Relaxed surfaces of KHf12B16Bi7 (R3m)

Miller indices refer to the conventional cell with roughly a = 6.4 Å, c = 49.4 Å. A slab's termination, or an adsorbate's site, needn't be the most stable one. Unless it was free, the lattice is the bulk crystal's, which may come from another functional.

A (11-23) slab (64 B, 28 Bi, 48 Hf and 4 K atoms, net moment 1.9 μB), relaxed in r2SCAN+rVV10 with the first 52 atoms held:
144
Lattice="11.1048 0 0 -1.8508 16.6054 0 0 0 27.8798" pbc="T T F"
B 0 7.108 11.912
B 1.851 7.094 11.909
B 5.552 7.111 11.912
B 7.403 7.094 11.909
Bi 0.92 15.956 12.009
Bi 6.472 15.952 12.029
Hf 3.697 8.736 12.232
Hf 9.254 8.729 12.231
Hf 0.917 1.783 12.512
Hf 6.47 1.788 12.484
Bi 1.851 11.235 12.724
Bi 7.394 11.187 12.714
B 2.775 3.417 12.817
B 4.627 3.406 12.818
B 8.328 3.417 12.821
B 10.179 3.406 12.816
Hf 0.926 5.099 13.149
Hf 6.478 5.099 13.151
K 9.254 14.156 13.298
B 2.776 6.798 13.485
B 4.627 6.785 13.481
B 8.329 6.798 13.484
B 10.18 6.785 13.482
Bi 3.713 15.644 13.591
Hf 0.928 8.427 13.8
Hf 6.48 8.426 13.809
Hf 3.702 1.484 14.072
Hf 9.271 1.476 14.071
Bi -0.921 10.876 14.295
Bi 4.632 10.879 14.279
B 0 3.111 14.393
B 1.852 3.096 14.39
B 5.554 3.107 14.392
B 7.403 3.086 14.387
Hf 3.702 4.786 14.722
Hf 9.253 4.789 14.723
B 0 6.492 15.058
B 1.85 6.475 15.054
B 5.552 6.489 15.057
B 7.403 6.475 15.054
Bi 0.92 15.333 15.174
Bi 6.472 15.337 15.154
Hf 3.702 8.111 15.376
Hf 9.249 8.117 15.377
Hf 0.917 1.169 15.629
Hf 6.47 1.164 15.658
Bi 1.841 10.568 15.86
Bi 7.403 10.616 15.869
B 2.775 2.798 15.966
B 4.627 2.787 15.962
B 8.328 2.798 15.963
B 10.179 2.787 15.963
Bi 0.977 9.359 7.453
Bi 4.204 11.635 7.542
Bi -1.234 11.836 7.739
Hf 9.233 3.029 7.786
Hf 3.699 3.057 7.779
B 0.043 4.317 8.221
B 1.829 4.334 8.218
B 5.597 4.324 8.232
B 7.366 4.301 8.227
Bi 8.437 0.302 8.321
Bi 3.217 0.305 8.529
Hf 3.735 5.992 8.493
Hf 9.228 6.001 8.494
Bi 7.047 11.483 8.829
B 1.856 7.55 8.877
B 0.006 7.589 8.867
B 5.594 7.613 8.857
B 7.378 7.6 8.853
Hf 3.752 9.059 8.879
Hf 9.22 9.112 8.936
Hf 0.961 2.431 9.38
Hf 6.47 2.404 9.379
K 3.942 14.779 9.576
B 4.631 4.036 9.742
B 8.328 4.043 9.744
B 10.184 4.02 9.735
B 2.784 4.056 9.745
Hf 0.921 5.701 10.027
Hf 6.479 5.7 10.038
Bi -1.815 16.278 10.199
B 2.796 7.406 10.373
B 4.642 7.365 10.382
B 8.326 7.388 10.379
B 10.17 7.392 10.368
Hf 0.946 9.004 10.645
Hf 6.496 9.01 10.598
Bi 4.339 11.44 10.658
Bi -0.831 11.52 10.735
Hf 3.709 2.107 10.945
Hf 9.243 2.104 10.94
B -0.005 3.7 11.272
B 1.857 3.687 11.27
B 5.546 3.704 11.268
B 7.409 3.692 11.267
Hf 3.705 5.407 11.627
Hf 9.256 5.404 11.621
Hf 0.918 4.492 16.24
Hf 6.476 4.49 16.24
B 2.765 6.186 16.6
B 4.637 6.178 16.599
B 8.318 6.183 16.602
B 10.185 6.178 16.598
K 3.722 13.527 16.814
Hf 6.489 7.8 16.948
Hf 0.934 7.789 16.956
Bi 9.397 15.114 17.014
Hf 3.689 0.89 17.28
Hf 9.243 0.89 17.276
B 0.001 2.513 17.497
B 1.844 2.505 17.48
B 5.543 2.522 17.495
B 7.399 2.49 17.497
Hf 3.698 4.185 17.84
Hf 9.253 4.168 17.847
Bi -0.817 10.137 17.956
Bi 4.691 10.162 17.995
B -0.011 5.847 18.139
B 1.837 5.824 18.132
B 5.544 5.85 18.14
B 7.39 5.82 18.132
Hf 3.659 7.406 18.49
Hf 9.213 7.397 18.486
Bi 6.455 14.969 18.8
Hf 0.978 0.81 18.918
Bi 1.16 15.037 18.864
Hf 6.444 0.784 18.953
B 10.161 2.223 19.021
B 2.804 2.282 19.003
B 4.592 2.278 19.008
B 8.347 2.255 19.012
Hf 6.474 3.849 19.399
Hf 0.918 3.864 19.393
Bi 1.879 9.625 19.633
Bi 7.405 9.597 19.635
B 2.788 5.54 19.667
B 4.58 5.542 19.661
B 8.341 5.528 19.667
B 10.131 5.538 19.663
K 9.281 12.907 19.906
Hf 0.943 6.84 20.081
Hf 6.495 6.824 20.09
Bi 3.923 14.861 20.414

A (01-15) slab (48 B, 21 Bi, 36 Hf and 3 K atoms, net moment 2.4 μB), relaxed in r2SCAN+rVV10 with the first 36 atoms held:
108
Lattice="6.4114 0 0 3.2057 18.7377 0 0 0 29.1412" pbc="T T F"
B 3.206 5.205 12.609
B 6.411 5.202 12.608
Hf 1.598 7.103 12.62
Hf 4.813 7.103 12.62
K 3.206 13.276 12.937
Bi 3.206 9.727 13.06
Bi 6.411 9.774 13.076
B 1.604 0.834 13.321
B 4.807 0.834 13.321
Hf 3.206 2.781 13.362
Hf 6.411 2.779 13.36
B 1.603 4.733 13.405
B 4.808 4.733 13.405
Bi 6.411 14.601 13.676
B 3.206 0.358 14.113
B 6.411 0.368 14.118
Hf 4.794 17.208 14.115
Hf 8.029 17.208 14.115
B 1.603 3.831 15.022
B 4.809 3.831 15.022
Hf 3.206 5.728 15.041
Hf 6.411 5.725 15.033
Bi 1.611 8.362 15.462
Bi 4.8 8.362 15.462
B 3.206 18.204 15.736
B 6.411 18.202 15.732
Hf 1.604 1.411 15.775
Hf 4.808 1.411 15.775
B 3.206 3.362 15.819
B 6.411 3.362 15.82
Bi 4.798 13.221 16.105
Bi 8.024 13.221 16.105
Hf 3.206 15.849 16.508
Hf 6.411 15.848 16.526
B 4.809 17.734 16.533
B 8.014 17.734 16.533
Bi 6.411 11.436 5.926
Bi 3.206 11.931 7.018
Hf 4.831 9.353 7.406
Hf 7.992 9.353 7.406
B 3.206 7.797 7.927
B 6.411 7.783 7.941
K 6.411 14.432 8.079
Bi 3.206 17.645 8.407
Hf 3.206 5.39 8.604
Hf 6.411 5.388 8.624
B 1.597 7.303 8.6
B 4.814 7.303 8.6
B 1.6 3.577 8.669
B 4.811 3.577 8.669
Hf 1.587 1.224 9.349
Hf 4.825 1.224 9.349
B 3.206 3.061 9.278
B 6.411 3.072 9.293
Bi 4.811 11.123 9.95
Bi 8.011 11.123 9.95
B 1.604 6.516 10.214
B 4.808 6.516 10.214
Hf 3.206 8.42 10.18
Hf 6.411 8.426 10.193
B 3.206 2.191 10.937
B 6.411 2.189 10.943
Hf 1.606 4.126 11.031
Hf 4.805 4.126 11.031
B 3.206 6.07 11.003
B 6.411 6.065 11.005
Bi 4.824 16.047 11.121
Bi 7.999 16.047 11.121
B 1.604 1.721 11.722
B 4.807 1.721 11.722
Hf 3.206 18.591 11.679
Hf 6.411 18.596 11.698
B 3.206 2.468 17.427
B 6.411 2.468 17.425
Hf 1.604 4.346 17.469
Hf 4.807 4.346 17.469
Hf 3.206 0.058 18.105
Hf 6.411 0.059 18.107
Bi 6.411 6.874 18.061
B 4.808 16.86 18.135
B 8.015 16.86 18.135
B 1.602 1.995 18.207
B 4.809 1.995 18.207
Bi 3.206 6.888 18.154
K 6.411 10.455 18.191
Bi 3.206 11.827 18.931
Hf 4.815 14.509 18.94
Hf 8.008 14.509 18.94
B 3.206 16.416 18.923
B 6.411 16.414 18.921
Hf 3.206 2.92 19.801
Hf 6.411 2.921 19.801
B 1.602 1.099 19.872
B 4.81 1.099 19.872
B 3.206 0.582 20.477
B 6.411 0.583 20.478
B 3.206 15.621 20.534
B 6.411 15.62 20.531
Hf 4.81 17.518 20.524
Hf 8.013 17.518 20.524
Bi 1.602 5.302 20.782
Bi 4.81 5.302 20.782
B 4.806 15.132 21.206
B 8.017 15.132 21.206
Hf 3.206 13.537 21.622
Hf 6.411 13.521 21.572
Bi 4.806 10.925 21.655
Bi 8.017 10.925 21.655

A (11-26) slab (64 B, 28 Bi, 48 Hf and 4 K atoms, net moment 1.5 μB), relaxed in r2SCAN+rVV10 with the first 55 atoms held:
144
Lattice="11.1048 0 0 3.7016 17.5091 0 0 0 27.4938" pbc="T T F"
B 1.852 2.937 11.624
B 5.554 2.947 11.628
B 7.403 2.926 11.62
B 11.105 2.951 11.629
Bi 6.472 16.007 11.61
Bi 12.024 16.014 11.591
Hf 6.48 8.284 12.01
Hf 12.033 8.287 12.002
Hf 3.702 4.539 12.254
Hf 9.253 4.542 12.255
Hf 0.917 0.818 12.497
Hf 6.47 0.808 12.524
K 9.254 14.012 12.537
B 1.85 6.141 12.885
B 7.403 6.141 12.884
B 5.552 6.154 12.89
B 11.105 6.157 12.891
Bi 4.632 10.613 12.913
Bi 10.184 10.607 12.928
B 4.627 2.35 13.114
B 10.179 2.349 13.116
B 2.775 2.36 13.121
B 8.328 2.361 13.118
Bi 3.713 15.424 13.092
Hf 3.702 7.692 13.495
Hf 9.249 7.698 13.497
Hf 0.926 3.955 13.748
Hf 6.478 3.956 13.746
Hf 3.718 0.226 14.002
Hf 9.254 0.234 14.005
B 2.776 5.567 14.381
B 4.627 5.554 14.377
B 8.329 5.567 14.381
B 10.18 5.555 14.376
Bi 12.946 10.023 14.412
Bi 7.403 10.068 14.43
B 1.851 1.753 14.603
B 5.552 1.777 14.612
B 7.404 1.763 14.607
B 11.107 1.773 14.611
Bi 6.472 14.841 14.574
Bi 12.024 14.833 14.593
Hf 6.48 7.113 14.985
Hf 12.033 7.11 14.993
Hf 3.701 3.368 15.238
Hf 9.254 3.366 15.237
K 3.702 12.838 15.52
Hf 4.619 17.143 15.507
Hf 10.171 17.154 15.48
B 1.851 4.967 15.867
B 5.552 4.983 15.874
B 7.403 4.967 15.868
B 11.105 4.98 15.873
Bi 4.632 9.433 15.911
Bi 10.184 9.439 15.896
Bi 9.345 9.713 7.411
Bi 12.616 11.788 7.694
Bi 2.727 0.087 8.037
Hf 6.451 6.253 7.958
Hf 3.655 2.812 8.113
Hf 9.286 2.908 8.094
Bi 7.035 12.142 8.132
Bi 8.983 0.059 8.376
B 4.632 7.724 8.477
B 8.33 7.685 8.477
B 10.105 7.741 8.545
B 2.922 7.784 8.566
Hf 12.099 9.027 8.619
B 5.596 4.123 8.747
B 1.818 4.041 8.755
B 7.385 4.136 8.754
B 11.16 4.074 8.756
Hf 6.471 9.246 8.835
Bi 4.252 11.534 9.116
K 3.929 15.047 9.12
Hf 3.711 5.663 9.327
Hf 9.254 5.682 9.352
Hf 0.904 1.972 9.533
Hf 6.532 2.027 9.534
Bi 9.214 16.736 9.793
B 1.9 7.249 9.915
B 11.111 7.281 9.895
B 5.568 7.278 9.963
B 7.405 7.287 9.957
B 2.764 3.517 10.197
B 4.633 3.509 10.175
B 8.344 3.546 10.188
B 10.191 3.522 10.196
Hf 9.268 8.843 10.503
Hf 3.729 8.856 10.465
Bi 12.471 11.195 10.726
Hf 6.484 5.122 10.831
Hf 12.035 5.127 10.786
Hf 3.697 1.407 11.014
Hf 9.256 1.429 11.042
Bi 7.459 11.282 11.022
B 2.774 6.742 11.416
B 4.627 6.731 11.416
B 8.345 6.748 11.424
B 10.195 6.738 11.407
B 2.778 1.192 16.076
B 4.633 1.181 16.078
B 8.315 1.177 16.09
B 10.165 1.159 16.076
Hf 3.696 6.513 16.484
Hf 9.272 6.51 16.484
Hf 0.917 2.796 16.657
Hf 6.475 2.796 16.715
Bi 9.602 14.362 16.833
Hf 7.402 16.611 17.049
Hf 12.975 16.51 17.086
B 2.768 4.385 17.313
B 4.619 4.384 17.293
B 8.311 4.408 17.307
B 10.168 4.368 17.305
B 11.1 0.644 17.543
B 1.839 0.656 17.537
B 7.43 0.637 17.552
B 5.518 0.682 17.572
Bi 6.311 13.878 17.688
Hf 6.425 5.861 17.935
Bi 7.411 8.606 17.9
Bi 1.879 8.707 17.853
Hf 12.003 5.858 17.952
Hf 3.691 2.261 18.163
Hf 9.237 2.26 18.171
Bi 13.989 13.863 18.41
B 1.801 3.783 18.749
B 11.112 3.778 18.746
Hf 4.649 16.241 18.683
B 5.563 3.838 18.762
B 7.354 3.848 18.761
B 8.474 0.147 18.925
B 4.475 0.184 18.948
K 9.074 11.407 18.933
B 2.781 0.219 19.041
B 10.169 0.195 19.021
Hf 10.173 16.582 18.997
Hf 3.731 5.051 19.394
Hf 9.249 5.089 19.38
Bi 4.578 7.86 19.413
Hf 0.913 1.656 19.543
Bi 10.241 7.845 19.471
Bi 11.25 13.993 19.596

A (10-17) slab (48 B, 21 Bi, 36 Hf and 3 K atoms, net moment 1 μB), relaxed in r2SCAN+rVV10 with the first 36 atoms held:
108
Lattice="6.4114 0 0 -3.2057 20.8162 0 0 0 28.0065" pbc="T T F"
K 3.206 3.476 12.126
B 0 11.368 12.944
B 3.206 11.364 12.945
B -1.603 15.79 12.975
B 1.603 15.79 12.975
Bi 1.595 0.529 13.281
Bi 4.817 0.529 13.281
Hf 1.589 9.493 13.264
Hf 4.823 9.493 13.264
Hf 0 13.859 13.329
Hf 3.206 13.856 13.331
Bi 1.613 6.395 13.359
Bi 4.798 6.395 13.359
Hf -1.598 18.24 13.389
Hf 1.598 18.24 13.389
B -1.604 11.932 13.679
B 1.604 11.932 13.679
B 0 16.355 13.708
B 3.206 16.356 13.708
B -1.601 13.093 15.121
B 1.601 13.093 15.121
B 0 17.518 15.148
B 3.206 17.521 15.146
Bi 0 2.298 15.427
Hf 0 11.205 15.417
Hf 3.206 11.222 15.425
Bi 3.206 2.266 15.465
Bi 3.206 8.112 15.518
Hf -1.602 15.586 15.501
Hf 1.602 15.586 15.501
Hf 0 19.964 15.568
Hf 3.206 19.972 15.568
B 0 13.652 15.858
B 3.206 13.66 15.851
B -1.603 18.083 15.881
B 1.603 18.083 15.881
Bi 0.018 4.073 7.359
Bi 0.003 17.166 8.132
Bi 3.207 17.164 8.13
K 5.042 0.763 8.347
Hf 4.841 6.491 8.412
Bi 3.196 3.926 8.483
Hf 1.573 6.468 8.461
B 0.004 8.129 8.687
B 3.204 8.051 8.75
B -1.603 12.336 8.793
B 1.603 12.336 8.794
Hf 3.206 10.53 9.039
Hf 0.001 10.542 9.05
Hf -1.603 14.752 9.123
Hf 1.604 14.751 9.124
B 1.596 8.642 9.333
B 4.817 8.643 9.332
B 0 12.935 9.302
B 3.206 12.927 9.316
Bi -0.071 4.72 10.471
B 1.605 9.694 10.782
B 4.808 9.695 10.779
B 0 14.063 10.823
B 3.206 14.062 10.824
Bi 0.025 19.403 10.836
Bi 3.241 19.377 10.838
Hf 0.004 7.79 11.045
Hf 3.204 7.802 11.085
Hf -1.605 12.162 11.229
Hf 1.605 12.163 11.229
Hf 0 16.475 11.229
Hf 3.205 16.467 11.235
B 0.001 10.235 11.506
B 3.206 10.234 11.512
B -1.603 14.636 11.541
B 1.602 14.635 11.541
K 0 6.798 16.74
B 0 14.807 17.273
B 3.206 14.804 17.273
B -1.603 19.21 17.318
B 1.603 19.21 17.318
Hf -1.597 12.953 17.622
Hf 1.598 12.954 17.621
Hf 0 17.283 17.595
Hf 3.206 17.273 17.599
Hf 1.6 0.846 17.76
Hf 4.812 0.846 17.76
Bi 1.605 9.954 17.855
Bi 4.806 9.955 17.855
B -1.61 15.376 17.986
B 1.609 15.376 17.985
B 0 19.759 18.037
B 3.206 19.755 18.043
Bi 1.608 3.937 18.393
Bi 4.803 3.936 18.392
B -1.608 16.502 19.5
B 1.607 16.502 19.5
B 0 20.8 19.495
B 3.206 20.802 19.492
Hf 0 14.731 19.667
Hf 3.205 14.657 19.686
Hf -1.6 18.896 19.777
Hf 1.6 18.896 19.777
B 0 17.114 20.024
B 3.206 17.079 20.017
B 1.604 0.5 20.133
B 4.807 0.5 20.132
Bi 0.012 11.9 20.212
Hf 0 2.137 20.417
Hf 3.205 2.145 20.406
Bi 1.6 4.576 21.464
Bi 4.807 4.576 21.463
